Relaxed crystal structures

AgBiO2 (R-3m), relaxed in optB86b-vdW:
{"group": "R-3m", "cell": {"a": 3.658, "c": 19.148}, "sites": [["Ag", "3a", 0, 0, 0], ["Bi", "3b", 0, 0, 0.5], ["O", "6c", 0, 0, 0.1075]]}

Ag3BiO3 (R3c), relaxed in optB86b-vdW:
{"group": "R3c", "cell": {"a": 9.371, "c": 9.228}, "sites": [["Bi", "6a", 0, 0, 0], ["O", "18b", 0.2257, 0.1242, 0.3813], ["Ag", "18b", 0.241, 0.2849, 0.2137]]}

AgBiTi2O6 (Pmc21), relaxed in optB86b-vdW:
{"group": "Pmc2_1", "cell": {"a": 7.834, "b": 5.418, "c": 5.529}, "sites": [["Bi", "2a", 0, 0.7486, 0.075], ["Ag", "2b", 0.5, 0.7514, 0.0067], ["Ti", "4c", 0.2635, 0.7533, 0.5346], ["O", "2a", 0, 0.8211, 0.4854], ["O", "2b", 0.5, 0.6853, 0.5262], ["O", "4c", 0.2036, 0.4671, 0.2839], ["O", "4c", 0.2696, 0.0468, 0.7087]]}

AgBiTi2O6 (R3), relaxed in optB86b-vdW:
{"group": "R3", "cell": {"a": 5.494, "c": 13.687}, "sites": [["Bi", "3a", 0, 0, 0.287], ["Ag", "3a", 0, 0, 0.7662], ["Ti", "3a", 0, 0, 0.0147], ["Ti", "3a", 0, 0, 0.5198], ["O", "9b", 0.1112, 0.3435, 0.0799], ["O", "9b", 0.6669, 0.8973, 0.5858]]}

AgBiO2 (Aem2), relaxed in optB86b-vdW:
{"group": "Aem2", "cell": {"a": 8.09, "b": 5.684, "c": 5.766}, "sites": [["Bi", "4c", 0.1517, 0.25, 0], ["O", "4a", 0, 0, 0.1924], ["O", "4c", 0.3078, 0.25, 0.3259], ["Ag", "4b", 0.5, 0, 0.3107]]}

AgBiO2 (Pca21), relaxed in optB86b-vdW:
{"group": "Pca2_1", "cell": {"a": 5.642, "b": 8.252, "c": 5.626}, "sites": [["Ag", "4a", 0.1683, 0.0159, 0], ["Bi", "4a", 0.0377, 0.6525, 0.1619], ["O", "4a", 0.1004, 0.8084, 0.5073], ["O", "4a", 0.2324, 0.4948, 0.8713]]}

Ag2Bi4O6(CO3) (Fmm2), relaxed in optB86b-vdW:
{"group": "Fmm2", "cell": {"a": 30.359, "b": 5.563, "c": 5.61}, "sites": [["Ag", "8b", 0.25, 0.25, 0.31], ["Bi", "8d", 0.156, 0, -0.0185], ["Bi", "8d", 0.0738, 0, 0.4476], ["C", "4a", 0, 0, -0.0178], ["O", "8d", 0.1973, 0, 0.326], ["O", "16e", 0.1142, 0.2454, 0.1887], ["O", "8d", 0.0376, 0, 0.8731], ["O", "4a", 0, 0, 0.2145]]}

AgBiO2 (Pc), relaxed in optB86b-vdW:
{"group": "Pn", "cell": {"a": 3.749, "b": 8.203, "c": 4.305, "beta": 88.65}, "sites": [["Bi", "2a", 0, 0.1505, 0], ["O", "2a", 0.4645, -0.0196, 0.9388], ["O", "2a", 0.4266, 0.3082, 0.2398], ["Ag", "2a", 0.6452, 0.5132, 0.9973]]}

AgBiO2 (Pca21), relaxed in HSE06+D3:
{"group": "Pca2_1", "cell": {"a": 5.586, "b": 8.186, "c": 5.546}, "sites": [["Ag", "4a", 0.1617, 0.0169, 0], ["Bi", "4a", 0.0425, 0.6536, 0.1639], ["O", "4a", 0.1083, 0.8082, 0.5055], ["O", "4a", 0.2221, 0.5025, 0.8645]]}

Ag2Bi4WO10 (Pc), relaxed in optB86b-vdW:
{"group": "Pc", "cell": {"a": 16.775, "b": 5.549, "c": 5.53, "beta": 99.71}, "sites": [["Ag", "2a", 0.755, 0.9223, 0.5115], ["Ag", "2a", 0.7409, 0.4224, 0.5042], ["Bi", "2a", 0.0764, 0.224, 0.0273], ["Bi", "2a", 0.4193, 0.2765, 0.1913], ["Bi", "2a", 0.5733, 0.7789, 0.2653], ["Bi", "2a", 0.9224, 0.2786, 0.4442], ["W", "2a", 0.2477, 0.7544, 0.1299], ["O", "2a", -0.002, 0.0139, 0.2671], ["O", "2a", 0.0018, 0.5102, 0.2688], ["O", "2a", 0.1402, 0.8224, 0.1581], ["O", "2a", 0.2274, 0.4618, 0.3826], ["O", "2a", 0.2682, 0.979, 0.4607], ["O", "2a", 0.355, 0.3283, 0.755], ["O", "2a", 0.494, 0.9901, 0.5076], ["O", "2a", 0.4978, 0.4865, 0.5115], ["O", "2a", 0.6504, 0.8434, 0.949], ["O", "2a", 0.8455, 0.3434, 0.0493]]}

Ag2Bi4O7 (Cc), relaxed in optB86b-vdW:
{"group": "Cc", "cell": {"a": 28.446, "b": 5.647, "c": 5.61, "beta": 105.26}, "sites": [["Ag", "4a", 0.2547, 0.9106, 0.2547], ["Ag", "4a", 0.2452, 0.4105, 0.243], ["Bi", "4a", 0.0511, 0.2885, 0.1443], ["Bi", "4a", 0.1448, 0.791, 0.2702], ["Bi", "4a", 0.3552, 0.2896, 0.5468], ["Bi", "4a", 0.4476, 0.7876, 0.6177], ["O", "4a", 0, 0.3959, 0.3836], ["O", "4a", 0.0986, 0.9778, 0.9216], ["O", "4a", 0.0972, 0.4761, 0.9077], ["O", "4a", 0.1923, 0.8576, 0.6793], ["O", "4a", 0.3075, 0.3587, 0.8308], ["O", "4a", 0.4032, 0.5035, 0.3377], ["O", "4a", 0.3996, 0.9953, 0.3296]]}

LiAgBi2O4 (Iba2), relaxed in optB86b-vdW:
{"group": "Iba2", "cell": {"a": 5.513, "b": 15.545, "c": 5.563}, "sites": [["Li", "4a", 0, 0, 0.04], ["Ag", "4b", 0, 0.5, 0.2827], ["Bi", "8c", 0.2271, 0.1676, -0.0373], ["O", "8c", 0.1737, 0.0739, 0.2796], ["O", "8c", 0.0113, 0.2523, 0.6669]]}

Ag2Bi2WO7 (Cc), relaxed in optB86b-vdW:
{"group": "Cc", "cell": {"a": 23.207, "b": 5.541, "c": 5.534, "beta": 100.19}, "sites": [["Ag", "4a", 0.0099, 0.9173, 0.136], ["Ag", "4a", -0.0013, 0.4269, 0.2361], ["Bi", "4a", 0.1283, 0.2777, 0.1663], ["Bi", "4a", 0.2398, 0.2248, 0.7568], ["W", "4a", 0.3639, 0.7454, 0.8753], ["O", "4a", 0.0751, 0.3356, 0.7686], ["O", "4a", 0.1834, 0.0125, 0.9927], ["O", "4a", 0.1862, 0.5089, 0.9936], ["O", "4a", 0.2862, 0.8263, 0.8822], ["O", "4a", 0.3493, 0.5118, 0.1715], ["O", "4a", 0.3783, 1.0254, 0.1614], ["O", "4a", 0.4433, 0.3274, 0.5074]]}
